Relaxed structures from a DFT study of Si on In's site in free-standing monolayer InSe

They can include metastable forms and reference structures, such as a clean host or a free molecule. Learned potentials proposed many of the starting structures, and made any amorphous part.

A slab (In71Se72Si, net moment 1 μB), relaxed in HSE06:
144
Lattice="24.2335 0 0 -12.1167 20.9868 0 0 0 21" pbc="T T F"
Se 4.054 2.341 7.797
Se -0.036 2.393 7.755
Se 2.028 5.869 7.842
Se -10.062 19.759 7.756
Se -6.021 19.809 7.842
Se 8.091 2.33 7.884
Se 12.124 2.33 7.916
Se 16.154 2.329 7.925
Se 20.167 2.322 7.883
Se 6.063 5.843 7.884
Se 10.102 5.832 7.911
Se 14.137 5.829 7.925
Se 18.17 5.832 7.919
Se -2.036 5.866 7.865
Se -4.044 9.336 7.916
Se 0.002 9.349 7.892
Se 4.05 9.348 7.907
Se 8.08 9.335 7.916
Se 12.116 9.329 7.925
Se 16.155 9.328 7.927
Se -6.053 12.817 7.917
Se -2.011 12.83 7.911
Se 2.032 12.839 7.916
Se 6.074 12.847 7.932
Se 10.094 12.826 7.925
Se 14.136 12.82 7.919
Se -8.055 16.291 7.865
Se -4.019 16.315 7.892
Se 0.018 16.327 7.916
Se 4.06 16.336 7.931
Se 12.094 16.305 7.885
Se 8.108 16.358 7.94
Se -1.996 19.82 7.907
Se 2.046 19.824 7.931
Se 6.103 19.83 7.94
Se 10.242 19.905 8.042
In 1.998 3.491 9.009
In -8.095 20.972 9.009
In -2.021 3.51 9.056
In 6.05 3.493 9.103
In 0.003 7.003 9.115
In 4.037 7.002 9.136
In -10.086 17.482 9.057
In -6.05 17.488 9.115
In -4.035 20.982 9.136
In 12.131 -0.001 9.172
In 16.187 0 9.184
In 20.255 0.013 9.177
In 0.253 0.145 9.237
In 10.097 3.496 9.157
In 14.136 3.496 9.177
In 18.175 3.498 9.166
In -4.039 7.003 9.162
In 8.076 6.997 9.157
In 12.116 6.995 9.175
In 16.154 6.996 9.178
In -6.058 10.494 9.18
In -2.016 10.498 9.161
In 2.023 10.502 9.158
In 6.065 10.507 9.172
In 10.095 10.495 9.177
In 14.136 10.492 9.178
In -8.072 13.988 9.162
In -4.033 13.992 9.161
In 0.007 13.996 9.168
In 4.047 14.002 9.18
In 8.093 14.019 9.184
In 12.117 13.992 9.166
In -2.01 17.488 9.158
In 2.033 17.491 9.18
In 6.079 17.501 9.189
In 10.138 17.536 9.178
In 3.979 0.035 11.8
In 2.019 3.428 11.8
In 22.179 3.447 11.853
In 6.046 3.491 11.904
In 0.004 6.97 11.913
In 4.014 6.964 11.938
In -6.079 17.505 11.913
In 14.075 17.484 11.854
Si 12.031 20.935 11.935
In -4.078 20.981 11.937
In 20.212 0.013 11.974
In 10.087 3.493 11.956
In 14.13 3.495 11.977
In 18.168 3.498 11.966
In 8.068 6.99 11.956
In 12.112 6.993 11.974
In 16.155 6.996 11.978
In 20.206 6.972 11.963
In -6.058 10.494 11.98
In -2.017 10.486 11.96
In 2.014 10.483 11.957
In 6.051 10.487 11.972
In 10.092 10.49 11.977
In 14.136 10.493 11.978
In -8.093 14.013 11.963
In -4.044 13.997 11.96
In -0.003 13.99 11.968
In 4.038 13.992 11.979
In 8.082 14.008 11.986
In 12.113 13.986 11.966
In -2.031 17.49 11.957
In 2.019 17.488 11.979
In 6.067 17.494 11.988
In 10.117 17.498 11.974
In -0.009 20.984 11.972
In 4.055 20.983 11.986
Se -0.007 2.079 12.985
Se -10.317 19.941 12.987
Se 4.004 2.312 13.127
Se 1.99 5.738 13.145
Se -6.152 19.841 13.145
Se 8.048 2.329 13.186
Se 12.103 2.331 13.222
Se 16.157 2.334 13.231
Se 20.206 2.346 13.216
Se -1.988 5.751 13.164
Se 6.041 5.806 13.186
Se 10.085 5.823 13.215
Se 14.133 5.828 13.229
Se 18.18 5.826 13.224
Se -4.03 9.309 13.216
Se -0.001 9.291 13.196
Se 4.026 9.296 13.203
Se 8.07 9.316 13.222
Se 12.114 9.326 13.229
Se 16.156 9.328 13.233
Se -6.069 12.842 13.216
Se -2.027 12.821 13.214
Se 2.015 12.814 13.22
Se 6.06 12.824 13.227
Se 10.099 12.826 13.23
Se 14.135 12.832 13.224
Se -4.071 16.34 13.196
Se -0.012 16.325 13.22
Se 4.042 16.325 13.236
Se 8.099 16.349 13.245
Se 12.135 16.327 13.218
Se -8.13 16.389 13.165
Se -2.053 19.825 13.203
Se 2.019 19.824 13.227
Se 6.091 19.827 13.244
Se 10.202 19.882 13.208

A slab (In71Se72Si, charge -1), relaxed in r2SCAN+rVV10:
144
Lattice="24.0428 0 0 -12.0214 20.8217 0 0 0 21" pbc="T T F"
Se -9.862 19.642 7.525
Se 9.864 19.639 7.503
Se -7.948 16.139 7.737
Se 7.951 16.137 7.729
Se 12.025 16.187 7.707
Se -5.981 12.682 7.848
Se 5.985 12.681 7.846
Se 10.007 12.709 7.805
Se 14.041 12.71 7.808
Se -3.971 16.172 7.829
Se 3.973 16.171 7.823
Se -5.949 19.668 7.81
Se 5.951 19.668 7.801
Se 8.013 2.324 7.884
Se 12.022 2.32 7.889
Se 16.03 2.325 7.879
Se 3.982 2.357 7.897
Se 20.061 2.36 7.888
Se 6.003 5.78 7.897
Se 10.015 5.787 7.888
Se 14.031 5.787 7.888
Se 18.042 5.783 7.894
Se -3.98 9.199 7.904
Se 0.002 9.196 7.913
Se 3.984 9.197 7.905
Se 8.006 9.242 7.871
Se 12.024 9.248 7.858
Se 16.041 9.243 7.871
Se -1.99 12.685 7.875
Se 1.993 12.685 7.873
Se 0.001 16.177 7.859
Se -1.986 19.668 7.868
Se 1.989 19.669 7.866
Se -1.968 5.676 7.98
Se 1.971 5.672 7.982
Se -0.001 1.992 8.063
In -9.984 17.423 8.888
In 9.985 17.426 8.876
In 12.023 13.912 9.029
In 6.008 17.341 9.046
In -8.048 20.777 8.993
In 8.056 20.775 8.975
In -5.988 10.385 9.146
In 5.992 10.385 9.146
In 10.016 10.422 9.117
In 14.03 10.422 9.118
In -7.997 13.883 9.079
In -3.996 13.868 9.121
In 0.002 13.866 9.142
In 4 13.869 9.118
In 8.002 13.883 9.075
In -6.005 17.341 9.053
In -1.999 17.346 9.128
In 2.003 17.346 9.125
In -4 20.817 9.138
In 4.005 20.818 9.133
In 12.024 0 9.158
In -1.906 3.314 9.244
In 1.903 3.31 9.25
In 5.996 3.462 9.167
In 10.013 3.472 9.162
In 14.031 3.472 9.16
In 18.048 3.463 9.16
In -3.975 6.881 9.189
In 0.002 6.892 9.227
In 3.977 6.879 9.191
In 8.005 6.939 9.162
In 12.023 6.947 9.152
In 16.041 6.939 9.161
In -1.99 10.38 9.171
In 1.994 10.38 9.171
In 12.018 20.186 9.261
In -10.074 17.481 11.672
In 10.09 17.498 11.658
In 3.949 0.046 11.787
In 20.106 0.05 11.769
In 12.022 13.938 11.811
In -6.04 17.369 11.839
In 6.048 17.37 11.831
In 7.987 0.008 11.921
In 12.026 0.003 11.942
In 16.066 0.009 11.916
Si 0.023 0.282 11.903
In 6.003 3.481 11.948
In 10.015 3.475 11.946
In 14.031 3.475 11.944
In 18.04 3.482 11.941
In 8.012 6.955 11.947
In 12.023 6.959 11.936
In 16.034 6.955 11.946
In -6.011 10.433 11.93
In 6.017 10.435 11.929
In 10.022 10.447 11.902
In 14.024 10.447 11.903
In -8.033 13.95 11.864
In -4.015 13.901 11.906
In 0.003 13.89 11.927
In 4.021 13.902 11.902
In 8.042 13.955 11.861
In -2.01 17.36 11.913
In 2.018 17.36 11.91
In -1.925 3.427 12.042
In 1.923 3.429 12.047
In -3.993 6.931 11.974
In 0.003 6.94 12.01
In 3.997 6.931 11.976
In -2 10.416 11.956
In 2.005 10.417 11.956
Se 12.02 16.293 12.996
Se -10.222 19.817 12.976
Se 10.244 19.837 12.959
Se 10.041 12.783 13.132
Se 14.004 12.784 13.133
Se -8.093 16.293 13.077
Se 8.108 16.302 13.065
Se -6.094 19.679 13.117
Se 6.11 19.681 13.105
Se 4.02 2.281 13.2
Se 8.013 2.313 13.216
Se 12.023 2.318 13.218
Se 16.034 2.313 13.213
Se 20.021 2.279 13.191
Se 6.024 5.791 13.238
Se 10.023 5.797 13.215
Se 14.024 5.796 13.213
Se 18.023 5.791 13.235
Se -4.017 9.271 13.222
Se 4.022 9.273 13.221
Se 8.03 9.286 13.198
Se 12.023 9.288 13.185
Se 16.016 9.285 13.198
Se -2.013 12.75 13.2
Se -6.042 12.771 13.166
Se 2.021 12.751 13.199
Se 6.049 12.776 13.162
Se -4.041 16.224 13.16
Se 0.005 16.212 13.188
Se 4.051 16.226 13.155
Se -2.019 19.669 13.196
Se 2.032 19.669 13.193
Se -2.006 5.781 13.276
Se 2.01 5.783 13.28
Se 0.003 9.28 13.254
Se -0.003 2.318 13.497

A slab (In71Se72Si, charge -1, net moment 2 μB), relaxed in r2SCAN+rVV10:
144
Lattice="24.0428 0 0 -12.0214 20.8217 0 0 0 21" pbc="T T F"
Se -9.958 19.669 7.716
Se 9.958 19.669 7.716
Se -7.966 16.155 7.793
Se 7.966 16.155 7.792
Se 12.021 16.179 7.766
Se -5.975 19.665 7.845
Se 5.975 19.665 7.845
Se 4.009 2.343 7.877
Se 8.017 2.318 7.897
Se 12.021 2.315 7.905
Se 16.025 2.318 7.897
Se 20.033 2.343 7.876
Se -1.982 5.72 7.941
Se 1.983 5.72 7.941
Se 6.006 5.785 7.908
Se 10.015 5.784 7.906
Se 14.027 5.785 7.906
Se 18.037 5.786 7.908
Se -3.992 9.218 7.917
Se 0 9.219 7.915
Se 3.992 9.218 7.917
Se 8.007 9.247 7.895
Se 12.021 9.25 7.888
Se 16.036 9.247 7.894
Se -5.994 12.698 7.882
Se -1.996 12.699 7.895
Se 1.996 12.699 7.895
Se 5.994 12.698 7.882
Se 10.008 12.713 7.851
Se 14.035 12.713 7.851
Se -3.983 16.179 7.862
Se 0 16.183 7.887
Se 3.983 16.179 7.862
Se -1.995 19.666 7.895
Se 1.995 19.666 7.896
Se 0 2.085 8.051
In -9.995 17.369 8.98
In 9.995 17.369 8.98
In -8.006 13.879 9.125
In 8.006 13.879 9.125
In 12.021 13.892 9.091
In -6.003 17.341 9.102
In 6.003 17.341 9.102
In -8.02 20.809 9.059
In 8.019 20.81 9.058
In 8.018 -0.001 9.163
In 12.021 0.001 9.181
In 16.025 -0.001 9.163
In 1.966 3.382 9.196
In 22.076 3.382 9.196
In 6.01 3.469 9.173
In 10.017 3.471 9.179
In 14.025 3.471 9.179
In 18.032 3.469 9.172
In -3.987 6.902 9.194
In 0 6.912 9.206
In 3.987 6.902 9.194
In 8.01 6.941 9.181
In 12.021 6.943 9.176
In 16.032 6.942 9.181
In -5.999 10.394 9.173
In -1.996 10.393 9.185
In 1.996 10.393 9.185
In 5.999 10.394 9.173
In 10.015 10.415 9.153
In 14.028 10.415 9.153
In -4 13.873 9.153
In 0 13.871 9.168
In 4 13.873 9.153
In -2.001 17.345 9.158
In 2.001 17.345 9.158
In 12.021 20.45 9.293
In 3.976 0.051 11.847
In 20.067 0.052 11.846
In 10.083 17.418 11.759
In 13.961 17.417 11.759
In 10.018 10.43 11.941
In 14.025 10.43 11.941
In -8.033 13.931 11.915
In -4.013 13.894 11.941
In 4.014 13.894 11.941
In 8.034 13.931 11.915
In 12.021 13.901 11.879
In -6.033 17.364 11.889
In -2.012 17.355 11.945
In 2.012 17.355 11.945
In 6.034 17.364 11.889
In 7.989 0.003 11.952
In 12.022 -0.001 11.969
In 16.055 0.003 11.952
Si 0.003 0.133 11.969
In 1.994 3.444 11.984
In 22.048 3.444 11.983
In 6.016 3.481 11.961
In 10.018 3.473 11.967
In 14.025 3.472 11.967
In 18.026 3.481 11.96
In -3.996 6.927 11.984
In 0 6.934 11.992
In 3.996 6.927 11.984
In 8.013 6.951 11.969
In 12.022 6.95 11.963
In 16.03 6.951 11.969
In -6.013 10.424 11.961
In -2.001 10.412 11.972
In 2.001 10.412 11.972
In 6.013 10.424 11.961
In 0 13.885 11.956
Se -10.227 19.806 13.02
Se 10.23 19.809 13.018
Se 12.021 16.247 13.103
Se -8.092 16.285 13.135
Se 8.093 16.286 13.134
Se 4.018 2.296 13.228
Se 8.011 2.311 13.237
Se 12.021 2.314 13.243
Se 16.032 2.311 13.237
Se 20.024 2.296 13.229
Se 10.019 5.79 13.24
Se 14.024 5.79 13.24
Se -4.011 9.256 13.241
Se 4.011 9.256 13.241
Se 8.023 9.273 13.232
Se 12.022 9.275 13.221
Se 16.02 9.273 13.232
Se -2.013 12.738 13.23
Se 2.013 12.738 13.23
Se -6.037 12.761 13.205
Se 6.038 12.761 13.205
Se 10.03 12.762 13.188
Se 14.013 12.762 13.188
Se -4.04 16.216 13.201
Se 0 16.205 13.222
Se 4.041 16.217 13.201
Se -6.091 19.675 13.171
Se -2.024 19.666 13.226
Se 2.025 19.666 13.226
Se 6.092 19.675 13.171
Se -0.001 2.194 13.284
Se -1.993 5.754 13.269
Se 1.993 5.754 13.27
Se 6.015 5.786 13.251
Se 18.028 5.786 13.251
Se 0 9.255 13.258

A slab (In71Se72Si, charge -1), relaxed in HSE06:
144
Lattice="24.2335 0 0 -12.1167 20.9868 0 0 0 21" pbc="T T F"
Se -9.919 19.787 7.529
Se 9.917 19.786 7.516
Se 12.118 16.319 7.738
Se 10.084 12.812 7.832
Se 14.149 12.812 7.833
Se -8.014 16.269 7.771
Se 8.013 16.268 7.768
Se -5.996 19.821 7.836
Se 5.994 19.821 7.833
Se 8.075 2.34 7.904
Se 12.116 2.335 7.912
Se 16.156 2.34 7.902
Se 4.012 2.371 7.917
Se 20.219 2.372 7.914
Se 6.048 5.826 7.918
Se 10.092 5.831 7.909
Se 14.14 5.831 7.909
Se 18.185 5.826 7.918
Se -4.017 9.275 7.925
Se -0.001 9.272 7.935
Se 4.016 9.275 7.925
Se 8.067 9.316 7.893
Se 12.116 9.322 7.881
Se 16.165 9.316 7.893
Se -6.033 12.786 7.874
Se -2.009 12.788 7.898
Se 2.007 12.788 7.897
Se 6.032 12.786 7.873
Se -4.005 16.299 7.855
Se -0.001 16.305 7.886
Se 4.003 16.299 7.852
Se -2.004 19.821 7.892
Se 2.003 19.822 7.891
Se -1.989 5.725 7.995
Se 1.988 5.724 7.995
Se -0.002 2.032 8.079
In -10.063 17.567 8.893
In 10.062 17.57 8.886
In 12.116 14.022 9.037
In -8.112 20.939 8.994
In 8.113 20.938 8.985
In -6.04 10.469 9.148
In 6.038 10.47 9.147
In 10.093 10.504 9.119
In 14.139 10.504 9.12
In -8.064 13.991 9.087
In -4.03 13.978 9.126
In 0 13.975 9.146
In 4.029 13.978 9.125
In 8.063 13.991 9.086
In -6.051 17.478 9.063
In -2.017 17.482 9.133
In 2.016 17.482 9.132
In 6.05 17.478 9.06
In -4.032 20.982 9.141
In 4.032 20.982 9.139
In -1.923 3.347 9.244
In 1.92 3.346 9.245
In 6.041 3.487 9.164
In 10.09 3.498 9.161
In 14.142 3.498 9.16
In 18.191 3.487 9.163
In -4.007 6.937 9.188
In -0.001 6.944 9.22
In 4.006 6.937 9.188
In 8.066 6.993 9.161
In 12.116 7 9.151
In 16.166 6.993 9.161
In -2.01 10.463 9.171
In 2.009 10.463 9.171
In 12.113 20.345 9.248
In 0 20.984 9.16
In -10.168 17.634 11.69
In 10.175 17.641 11.683
In 3.966 0.039 11.804
In 20.274 0.041 11.797
In 12.116 14.046 11.833
In 8.046 0.006 11.938
In 16.19 0.006 11.936
Si 0.015 0.28 11.932
In 12.116 7.01 11.95
In -6.062 10.513 11.946
In 6.062 10.515 11.946
In 10.099 10.528 11.918
In 14.133 10.527 11.919
In -4.05 14.009 11.925
In 0 13.998 11.945
In 4.05 14.01 11.924
In -8.1 14.058 11.886
In 8.102 14.062 11.885
In -6.093 17.504 11.862
In -2.031 17.495 11.932
In 2.032 17.495 11.931
In 6.095 17.505 11.859
In 12.117 0 11.959
In 6.049 3.503 11.96
In 10.092 3.499 11.96
In 14.141 3.499 11.959
In 18.185 3.502 11.958
In -4.026 6.983 11.987
In 0 6.99 12.018
In 4.026 6.985 11.987
In 8.073 7.007 11.96
In 16.16 7.006 11.959
In -2.019 10.496 11.97
In 2.018 10.497 11.97
In -1.944 3.453 12.057
In 1.944 3.455 12.059
Se 12.116 16.419 12.998
Se -10.313 19.98 12.991
Se 10.327 19.989 12.979
Se 10.119 12.88 13.132
Se 14.114 12.879 13.132
Se -8.165 16.42 13.07
Se 8.171 16.426 13.064
Se -6.148 19.836 13.112
Se 6.154 19.838 13.106
Se 4.05 2.296 13.193
Se 8.074 2.33 13.21
Se 12.117 2.335 13.211
Se 16.159 2.33 13.209
Se 20.183 2.295 13.19
Se 6.067 5.833 13.227
Se 10.1 5.84 13.207
Se 14.133 5.84 13.206
Se 18.166 5.832 13.226
Se -4.051 9.34 13.215
Se 0 9.347 13.243
Se 4.051 9.342 13.214
Se 8.091 9.355 13.192
Se 12.116 9.357 13.179
Se 16.141 9.354 13.192
Se -2.032 12.846 13.197
Se 2.032 12.847 13.196
Se -6.091 12.868 13.164
Se 6.092 12.871 13.162
Se -4.076 16.349 13.159
Se 0.001 16.337 13.185
Se 4.078 16.35 13.157
Se -2.04 19.823 13.192
Se 2.042 19.823 13.191
Se -2.022 5.826 13.269
Se 2.022 5.827 13.27
Se 0.001 2.331 13.484

A slab (In71Se72Si, charge -2, net moment 1 μB), relaxed in r2SCAN+rVV10:
144
Lattice="24.0428 0 0 -12.0214 20.8217 0 0 0 21" pbc="T T F"
Se -9.865 19.647 7.497
Se 9.874 19.647 7.501
Se -7.933 16.136 7.704
Se 7.943 16.136 7.705
Se 12.026 16.196 7.693
Se 12.026 9.253 7.843
Se -5.978 12.683 7.834
Se 5.987 12.684 7.833
Se 10.008 12.715 7.785
Se 14.043 12.715 7.785
Se -3.966 16.175 7.809
Se 0.005 16.18 7.846
Se 3.975 16.175 7.809
Se -5.951 19.674 7.797
Se 5.961 19.674 7.798
Se 8.015 2.327 7.865
Se 12.026 2.323 7.874
Se 16.038 2.327 7.867
Se 3.983 2.36 7.888
Se 20.07 2.36 7.89
Se 6.004 5.783 7.886
Se 10.017 5.789 7.873
Se 14.035 5.789 7.875
Se 18.049 5.783 7.888
Se -3.976 9.195 7.897
Se 0.005 9.193 7.907
Se 3.986 9.195 7.896
Se 8.008 9.245 7.856
Se 16.044 9.245 7.857
Se -1.987 12.686 7.861
Se 1.996 12.686 7.861
Se -1.985 19.673 7.854
Se 1.994 19.673 7.854
Se -1.961 5.666 7.982
Se 1.971 5.666 7.981
Se 0.005 1.974 8.071
In -9.966 17.421 8.857
In 9.975 17.421 8.859
In 12.026 13.916 9.011
In -6 17.342 9.034
In 6.01 17.342 9.035
In -8.056 20.777 8.977
In 8.065 20.777 8.98
In 8.023 0.001 9.125
In 12.026 0.004 9.146
In 16.029 0.001 9.126
In 10.016 3.474 9.147
In 14.036 3.474 9.147
In 8.008 6.943 9.149
In 12.026 6.951 9.138
In -5.986 10.387 9.134
In 5.995 10.387 9.134
In 10.018 10.428 9.101
In 14.033 10.428 9.101
In -7.995 13.887 9.061
In -3.993 13.873 9.106
In 0.005 13.869 9.129
In 4.003 13.873 9.105
In 8.004 13.887 9.061
In -1.997 17.349 9.113
In 2.006 17.349 9.113
In -1.894 3.304 9.249
In 1.905 3.305 9.247
In 6.001 3.464 9.153
In 18.052 3.464 9.155
In -3.968 6.877 9.185
In 0.005 6.892 9.225
In 3.978 6.878 9.183
In 16.044 6.943 9.15
In -1.988 10.382 9.162
In 1.998 10.382 9.162
In 12.027 20.156 9.283
In -10.089 17.521 11.639
In 10.096 17.519 11.641
In 3.938 0.046 11.775
In 20.112 0.045 11.778
In 12.026 13.942 11.796
In -6.043 17.371 11.823
In 6.052 17.371 11.824
In 7.985 0.012 11.911
In 12.026 0.004 11.934
In 16.066 0.012 11.912
Si 0.003 0.3 11.923
In 6.01 3.486 11.938
In 10.018 3.478 11.935
In 14.034 3.478 11.936
In 18.043 3.485 11.939
In 8.016 6.961 11.937
In 12.025 6.963 11.925
In 16.036 6.961 11.938
In -6.012 10.44 11.921
In -1.998 10.42 11.95
In 2.008 10.42 11.95
In 6.021 10.44 11.921
In 10.025 10.455 11.889
In 14.027 10.455 11.89
In -4.014 13.906 11.894
In 0.005 13.893 11.918
In 4.024 13.906 11.894
In -8.038 13.966 11.85
In 8.046 13.965 11.85
In -2.012 17.364 11.901
In 2.021 17.364 11.901
In -1.92 3.43 12.049
In 1.929 3.431 12.048
In -3.991 6.933 11.972
In 0.005 6.942 12.01
In 4 6.933 11.971
Se 12.026 16.303 12.97
Se -10.234 19.842 12.985
Se 10.241 19.84 12.986
Se 10.044 12.791 13.121
Se 14.007 12.791 13.121
Se -4.045 16.23 13.148
Se 4.053 16.229 13.148
Se -8.111 16.314 13.052
Se 8.118 16.312 13.054
Se -6.099 19.683 13.1
Se 6.107 19.682 13.102
Se 4.028 2.283 13.189
Se 8.017 2.316 13.207
Se 12.026 2.321 13.208
Se 16.035 2.316 13.208
Se 20.024 2.282 13.191
Se 6.028 5.795 13.231
Se 10.026 5.801 13.205
Se 14.025 5.801 13.205
Se 18.024 5.795 13.231
Se -4.017 9.276 13.214
Se 0.005 9.283 13.249
Se 4.026 9.275 13.214
Se 8.035 9.291 13.189
Se 12.026 9.294 13.172
Se 16.016 9.291 13.189
Se -6.046 12.782 13.151
Se -2.014 12.755 13.192
Se 2.023 12.755 13.192
Se 6.054 12.781 13.152
Se 0.004 16.216 13.177
Se -2.023 19.673 13.186
Se 2.031 19.672 13.187
Se -2.003 5.786 13.281
Se 2.013 5.786 13.281
Se 0.005 2.302 13.503

A slab (In71Se72Si, charge -2, net moment 1 μB), relaxed in r2SCAN+rVV10:
144
Lattice="24.0428 0 0 -12.0214 20.8217 0 0 0 21" pbc="T T F"
Se -0.054 2.453 7.5
Se -9.926 19.552 7.497
Se 4.013 2.319 7.688
Se 2.022 5.887 7.7
Se -5.914 19.632 7.698
Se 8.037 2.311 7.782
Se -2.034 5.83 7.798
Se 6.018 5.807 7.782
Se 10.025 5.79 7.841
Se 0.005 9.301 7.808
Se 4.035 9.305 7.832
Se -1.985 12.737 7.844
Se -7.991 16.148 7.796
Se -3.965 16.178 7.806
Se -1.947 19.666 7.832
Se 12.042 2.313 7.854
Se 16.042 2.308 7.888
Se 20.016 2.27 7.889
Se 14.029 5.781 7.874
Se 18.028 5.778 7.866
Se -4.015 9.267 7.852
Se 8.022 9.275 7.854
Se 12.019 9.261 7.873
Se 16.026 9.254 7.874
Se -6.005 12.713 7.852
Se 10.018 12.741 7.887
Se 14.016 12.726 7.865
Se 2.037 12.761 7.86
Se 6.055 12.783 7.896
Se 0.047 16.208 7.859
Se 4.066 16.231 7.907
Se 11.972 16.201 7.888
Se 2.075 19.677 7.896
Se 8.102 16.291 7.979
Se 6.136 19.696 7.979
Se 10.316 19.839 8.07
In 1.926 3.484 8.854
In -8.042 20.75 8.851
In -1.936 3.456 8.98
In 5.987 3.459 9.006
In 0.011 6.956 9.033
In -9.998 17.42 8.977
In -5.994 17.356 9.031
In 12.06 0 9.133
In 10.012 3.463 9.098
In 14.035 3.465 9.149
In -4.005 6.948 9.124
In 8.004 6.942 9.099
In 12.019 6.941 9.137
In 16.035 6.938 9.146
In 4.001 6.956 9.058
In -6.008 10.414 9.144
In -1.997 10.42 9.111
In 2.012 10.429 9.104
In 6.028 10.447 9.133
In 10.016 10.425 9.149
In 14.024 10.42 9.146
In -8.008 13.882 9.123
In -3.998 13.885 9.11
In 0.017 13.893 9.128
In -1.985 17.352 9.103
In -3.998 20.811 9.056
In 16.107 0.006 9.185
In 18.052 3.466 9.155
In 4.032 13.91 9.162
In 8.057 13.948 9.185
In 12.026 13.903 9.154
In 2.04 17.362 9.162
In 6.059 17.381 9.225
In 10.114 17.529 9.247
In 8.215 20.819 9.248
In 0.58 0.337 9.281
In 1.901 3.327 11.636
In -8.194 20.809 11.633
In 5.964 3.445 11.79
In 22.043 3.388 11.778
In 0.006 6.904 11.821
In 3.953 6.879 11.846
In -6.042 17.379 11.819
In 13.953 17.399 11.776
In -4.09 20.808 11.845
In 9.985 3.455 11.887
In 14.016 3.463 11.938
In 18.03 3.462 11.94
In 7.983 6.923 11.887
In 12.008 6.934 11.924
In 16.029 6.937 11.934
In 20.047 6.912 11.91
In -6.009 10.414 11.932
In -2.003 10.399 11.899
In 1.993 10.394 11.892
In 5.995 10.397 11.92
In 10.005 10.41 11.937
In 14.021 10.416 11.934
In -4.019 13.891 11.898
In -0.005 13.881 11.917
In 12.012 13.885 11.938
In 16.007 13.909 11.908
In -2.025 17.354 11.891
Si 11.767 20.679 11.925
In -0.022 20.817 11.92
In 4.004 13.883 11.95
In 8.019 13.901 11.972
In 2.002 17.351 11.95
In 6.016 17.356 12.01
In 10.017 17.443 12.047
In 4.025 20.819 11.973
In 8.092 20.778 12.048
Se -0.033 2.044 12.986
Se 3.92 2.265 12.964
Se 1.957 5.643 13.049
Se -6.16 19.698 13.047
Se -10.272 19.774 12.983
Se 7.951 2.304 13.116
Se -1.967 5.701 13.099
Se 5.969 5.737 13.116
Se -0.004 9.206 13.145
Se 3.982 9.196 13.148
Se -4.053 16.219 13.144
Se -8.07 16.271 13.097
Se -2.069 19.676 13.147
Se 11.986 2.315 13.188
Se 16.019 2.324 13.231
Se 20.062 2.347 13.193
Se 9.988 5.768 13.17
Se 14.014 5.784 13.204
Se 18.037 5.786 13.207
Se -3.997 9.236 13.185
Se 7.996 9.226 13.188
Se 12.014 9.247 13.204
Se 16.028 9.256 13.206
Se -6.023 12.746 13.184
Se -2.017 12.719 13.175
Se 1.989 12.701 13.191
Se 6.004 12.706 13.215
Se 10.021 12.714 13.23
Se 14.028 12.73 13.206
Se -0.029 16.198 13.191
Se 3.987 16.185 13.25
Se 12.062 16.203 13.191
Se 1.982 19.672 13.215
Se 8.02 16.195 13.283
Se 6.012 19.673 13.283
Se 10.028 19.672 13.503
